Relaxed structures: Pnma SrCaGe(001) on F-43m InP(111)B

3 cells of SrCaGe(001) on 8 of InP(111)B, with [100] along [10-1]; the film is strained by +2.9% and −2.4% in the plane and +0.3% along its normal. The learned potential PET-MAD placed the film on the substrate, for up to three pairs of terminations. DFT then relaxed up to 6 Å on each side of the interface, with the rest of the substrate held and the rest of the film rigid, and the same atoms of each slab alone.

The interface (30 Ca, 30 Ge, 56 In, 56 P and 30 Sr atoms), relaxed in r2SCAN+rVV10:
202
Lattice="8.3241 0 0 0 14.4177 0 0 0 60.48" pbc="T T F"
P 6.245 6.01 7.245
P 2.083 13.219 7.245
In 6.247 3.839 8.813
In 4.372 7.098 8.819
In 8.122 7.091 8.82
In 2.085 11.048 8.813
In 0.21 14.307 8.819
In 3.959 14.3 8.82
P 6.247 1.202 9.402
P 2.085 8.411 9.402
In 2.088 3.614 9.704
In 6.25 10.823 9.704
P 2.087 1.191 9.994
P 4.189 4.822 9.994
P 8.31 4.817 9.993
P 6.249 8.4 9.994
P 0.026 12.03 9.994
P 4.149 12.025 9.993
In 6.242 1.203 12.183
In 2.08 8.412 12.183
In 2.081 1.203 12.519
In 0.002 4.806 12.519
In 4.161 4.806 12.52
In 6.243 8.412 12.519
In 4.164 12.015 12.519
In 8.323 12.015 12.52
P 0 2.403 13.279
P 4.162 2.403 13.279
P 2.081 6.007 13.279
P 6.243 6.007 13.279
P 0 9.612 13.279
P 4.162 9.612 13.279
P 2.081 13.216 13.279
P 6.243 13.216 13.279
In 0 2.403 15.828
In 4.162 2.403 15.828
In 2.081 6.007 15.828
In 6.243 6.007 15.828
In 0 9.612 15.828
In 4.162 9.612 15.828
In 2.081 13.216 15.828
In 6.243 13.216 15.828
P 0 0 16.677
P 4.162 0 16.677
P 2.081 3.604 16.677
P 6.243 3.604 16.677
P 0 7.209 16.677
P 4.162 7.209 16.677
P 2.081 10.813 16.677
P 6.243 10.813 16.677
In 0 0 19.226
In 4.162 0 19.226
In 2.081 3.604 19.226
In 6.243 3.604 19.226
In 0 7.209 19.226
In 4.162 7.209 19.226
In 2.081 10.813 19.226
In 6.243 10.813 19.226
P 2.081 1.202 20.076
P 6.243 1.202 20.076
P 0 4.806 20.076
P 4.162 4.806 20.076
P 2.081 8.41 20.076
P 6.243 8.41 20.076
P 0 12.015 20.076
P 4.162 12.015 20.076
In 2.081 1.202 22.624
In 6.243 1.202 22.624
In 0 4.806 22.624
In 4.162 4.806 22.624
In 2.081 8.41 22.624
In 6.243 8.41 22.624
In 0 12.015 22.624
In 4.162 12.015 22.624
P 0 2.403 23.474
P 4.162 2.403 23.474
P 2.081 6.007 23.474
P 6.243 6.007 23.474
P 0 9.612 23.474
P 4.162 9.612 23.474
P 2.081 13.216 23.474
P 6.243 13.216 23.474
In 4.125 2.37 26.026
In 8.315 2.432 26.015
In 2.04 5.993 25.999
In 6.21 6.09 25.959
In 3.991 9.663 26.019
In 6.193 13.204 26.042
In 0.021 9.702 26.071
In 2.171 13.113 26.082
P 6.206 3.67 26.718
P 0.046 14.402 26.714
P 4.095 7.215 26.795
P 8.307 7.245 26.759
P 6.141 10.779 26.794
P 2.062 3.611 26.944
P 4.193 0.024 27.052
P 2.027 10.822 27.217
In 6.486 4.199 29.148
In 0.041 0.125 29.189
In 8.072 6.822 29.236
In 5.465 10.617 29.241
In 4.001 7.036 29.303
In 2.665 3.309 29.408
In 4.826 0.161 29.612
P 6.11 8.246 30.148
In 2.685 10.675 30.102
P 6.61 12.721 30.246
P 6.768 1.877 30.261
P 1.869 7.942 30.413
P 2.357 1.049 30.54
P 4.34 4.796 30.556
Sr 8.036 9.7 31.806
Sr 8.071 4.661 31.957
Sr 7.994 14.348 32.312
Ca 5.019 2.417 32.486
Ge 1.911 11.933 32.466
Ge 1.871 2.258 32.61
Ca 5.023 7.18 32.566
Ca 5.025 11.994 32.566
Ge 1.741 7.197 32.669
Ca 2.89 4.755 33.873
Ca 2.787 9.57 34.115
Ca 2.838 14.283 34.085
Ge 5.887 4.737 34.414
Ge 5.838 9.593 34.413
Ge 5.776 14.375 34.499
Sr 8.244 2.355 35.139
Sr 8.173 7.169 35.053
Sr 8.24 11.844 35.092
Sr 4.164 2.34 36.306
Sr 4.152 7.113 36.327
Sr 4.193 11.94 36.373
Ge 1.724 4.716 36.957
Ge 1.724 9.522 36.957
Ge 1.724 14.328 36.957
Ca 6.893 4.733 37.299
Ca 6.893 9.539 37.299
Ca 6.893 14.345 37.299
Ca 1.018 2.31 38.623
Ca 1.018 7.116 38.623
Ca 1.018 11.921 38.623
Ge 6.185 2.328 38.966
Ge 6.185 7.133 38.966
Ge 6.185 11.939 38.966
Sr 3.77 4.714 39.581
Sr 3.77 9.52 39.581
Sr 3.77 14.326 39.581
Sr 7.933 4.708 40.91
Sr 7.933 9.514 40.91
Sr 7.933 14.32 40.91
Ge 2.025 2.324 41.525
Ge 2.025 7.13 41.525
Ge 2.025 11.935 41.525
Ca 5.181 2.311 41.869
Ca 5.181 7.117 41.869
Ca 5.181 11.922 41.869
Ca 2.729 4.732 43.196
Ca 2.729 9.538 43.196
Ca 2.729 14.344 43.196
Ge 5.886 4.715 43.537
Ge 5.886 9.521 43.537
Ge 5.886 14.327 43.537
Sr 8.3 2.328 44.154
Sr 8.3 7.134 44.154
Sr 8.3 11.94 44.154
Sr 4.139 2.33 45.48
Sr 4.139 7.136 45.48
Sr 4.139 11.942 45.48
Ge 1.724 4.716 46.098
Ge 1.724 9.522 46.098
Ge 1.724 14.328 46.098
Ca 6.893 4.733 46.44
Ca 6.893 9.539 46.44
Ca 6.893 14.345 46.44
Ca 1.018 2.31 47.764
Ca 1.018 7.116 47.764
Ca 1.018 11.921 47.764
Ge 6.185 2.328 48.107
Ge 6.185 7.133 48.107
Ge 6.185 11.939 48.107
Sr 3.805 4.721 48.746
Sr 3.805 9.527 48.746
Sr 3.805 14.333 48.746
Sr 7.981 4.717 50.052
Sr 7.981 9.523 50.052
Sr 7.981 14.329 50.052
Ge 1.966 2.316 50.806
Ge 1.966 7.122 50.806
Ge 1.966 11.928 50.806
Ca 5.104 2.315 50.973
Ca 5.104 7.121 50.973
Ca 5.104 11.927 50.973
Ca 2.949 4.717 52.452
Ge 5.957 4.717 52.452
Ca 2.949 9.523 52.452
Ge 5.957 9.523 52.452
Ca 2.949 14.329 52.452
Ge 5.957 14.329 52.452
Sr 7.759 2.318 53.27
Sr 7.759 7.124 53.27
Sr 7.759 11.93 53.27

The strained slab of Pnma SrCaGe(001) alone (30 Ca, 30 Ge and 30 Sr atoms), relaxed in r2SCAN+rVV10:
90
Lattice="8.3241 0 0 0 14.4177 0 0 0 34.56" pbc="T T F"
Sr 0.117 4.722 6.534
Sr 0.12 9.528 6.531
Sr 0.114 14.333 6.541
Ge 1.91 2.317 7.366
Ca 4.926 2.32 7.369
Ge 1.91 7.123 7.364
Ca 4.927 7.123 7.369
Ge 1.91 11.925 7.367
Ca 4.927 11.924 7.371
Ca 2.76 4.72 8.847
Ca 2.76 9.522 8.847
Ca 2.767 14.33 8.842
Ge 5.903 4.724 9.011
Ge 5.9 9.525 9.014
Ge 5.906 14.334 9.006
Sr 8.209 2.318 9.761
Sr 8.204 7.124 9.758
Sr 8.21 11.933 9.76
Sr 4.061 2.314 11.077
Sr 4.065 7.122 11.073
Sr 4.061 11.921 11.076
Ge 1.687 4.708 11.716
Ge 1.687 9.514 11.716
Ge 1.687 14.319 11.716
Ca 6.855 4.725 12.058
Ca 6.855 9.531 12.058
Ca 6.855 14.336 12.058
Ca 0.98 2.301 13.381
Ca 0.98 7.107 13.381
Ca 0.98 11.913 13.381
Ge 6.148 2.319 13.725
Ge 6.148 7.125 13.725
Ge 6.148 11.931 13.725
Sr 3.732 4.705 14.339
Sr 3.732 9.511 14.339
Sr 3.732 14.317 14.339
Sr 7.895 4.7 15.669
Sr 7.895 9.505 15.669
Sr 7.895 14.311 15.669
Ge 1.988 2.315 16.284
Ge 1.988 7.121 16.284
Ge 1.988 11.927 16.284
Ca 5.144 2.302 16.628
Ca 5.144 7.108 16.628
Ca 5.144 11.914 16.628
Ca 2.691 4.724 17.954
Ca 2.691 9.53 17.954
Ca 2.691 14.336 17.954
Ge 5.848 4.707 18.295
Ge 5.848 9.512 18.295
Ge 5.848 14.318 18.295
Sr 8.263 2.32 18.913
Sr 8.263 7.126 18.913
Sr 8.263 11.932 18.913
Sr 4.101 2.322 20.238
Sr 4.101 7.128 20.238
Sr 4.101 11.933 20.238
Ge 1.687 4.708 20.856
Ge 1.687 9.514 20.856
Ge 1.687 14.319 20.856
Ca 6.855 4.725 21.198
Ca 6.855 9.531 21.198
Ca 6.855 14.336 21.198
Ca 0.98 2.301 22.522
Ca 0.98 7.107 22.522
Ca 0.98 11.913 22.522
Ge 6.148 2.319 22.865
Ge 6.148 7.125 22.865
Ge 6.148 11.931 22.865
Sr 3.767 4.712 23.504
Sr 3.767 9.518 23.504
Sr 3.767 14.324 23.504
Sr 7.944 4.708 24.81
Sr 7.944 9.514 24.81
Sr 7.944 14.32 24.81
Ge 1.929 2.308 25.564
Ge 1.929 7.114 25.564
Ge 1.929 11.919 25.564
Ca 5.067 2.307 25.731
Ca 5.067 7.112 25.731
Ca 5.067 11.918 25.731
Ca 2.912 4.709 27.21
Ge 5.919 4.708 27.21
Ca 2.912 9.514 27.21
Ge 5.919 9.514 27.21
Ca 2.912 14.32 27.21
Ge 5.919 14.32 27.21
Sr 7.721 2.309 28.029
Sr 7.721 7.115 28.029
Sr 7.721 11.921 28.029
